Relaxed point defects in Pa3AsN4 (P4/mmm)

Each is one defect in a periodic cell, named by the atoms that it adds and removes. Nearby atoms may have rearranged, and its site needn't be the most stable one. Unless it was free, the lattice is the bulk crystal's, which may come from another functional.

One interstitial He atom (As8HeN32Pa24), relaxed in r2SCAN with the lattice free:
65
Lattice="-7.6993 -7.724 -0.2989 -7.7037 7.7179 0.2952 -0.0034 7.3809 -8.4823" pbc="T T T"
N -7.746 1.543 -7.301
N -9.654 3.474 -7.243
N -5.804 3.484 -7.227
N -11.578 5.403 -7.174
N -7.733 5.403 -7.174
N -3.877 5.405 -7.173
N -13.507 7.311 -7.072
N -9.656 7.326 -7.095
N -5.806 7.331 -7.092
N -1.954 7.329 -7.092
N -11.567 9.263 -7.007
N -7.732 9.264 -7.025
N -3.881 9.266 -7.021
N -9.657 11.194 -6.947
N -5.807 11.192 -6.944
N -7.736 13.125 -6.876
Pa -9.656 1.459 -6.217
Pa -5.804 1.458 -6.209
Pa -13.507 5.316 -6.07
Pa -9.655 5.32 -6.07
Pa -5.805 5.322 -6.068
Pa -1.955 5.322 -6.068
Pa -9.656 9.18 -5.92
Pa -5.808 9.182 -5.924
As -7.728 -0.17 -4.391
As -3.879 -0.169 -4.39
As -11.582 3.679 -4.251
As -7.729 3.685 -4.246
As -3.881 3.688 -4.244
As -0.028 3.684 -4.248
As -7.73 7.545 -4.098
As -3.882 7.547 -4.097
Pa -9.655 -1.812 -2.571
Pa -5.804 -1.808 -2.571
Pa -13.506 2.049 -2.432
Pa -9.654 2.049 -2.425
Pa -5.803 2.05 -2.419
Pa -1.955 2.052 -2.422
Pa -9.656 5.91 -2.274
Pa -5.806 5.91 -2.274
N -7.744 -5.755 -1.635
N -5.804 -3.803 -1.57
N -9.654 -3.818 -1.546
N -11.577 -1.895 -1.467
N -7.733 -1.895 -1.467
N -3.875 -1.893 -1.466
N -13.506 0.025 -1.414
N -9.656 0.034 -1.398
N -5.804 0.041 -1.398
N -1.954 0.038 -1.395
N -11.565 1.965 -1.341
N -7.73 1.966 -1.322
N -3.879 1.968 -1.318
N -5.806 3.901 -1.25
N -9.657 3.902 -1.25
N -7.734 5.827 -1.169
He -5.802 -5.794 -0.228
Pa -7.741 -3.853 -0.153
Pa -3.863 -3.851 -0.152
Pa -11.566 -0.02 -0.006
Pa -7.728 -0.005 -0.005
Pa -3.878 -0.003 -0.003
Pa -0.041 -0.016 -0.003
Pa -7.729 3.854 0.143
Pa -3.88 3.856 0.145
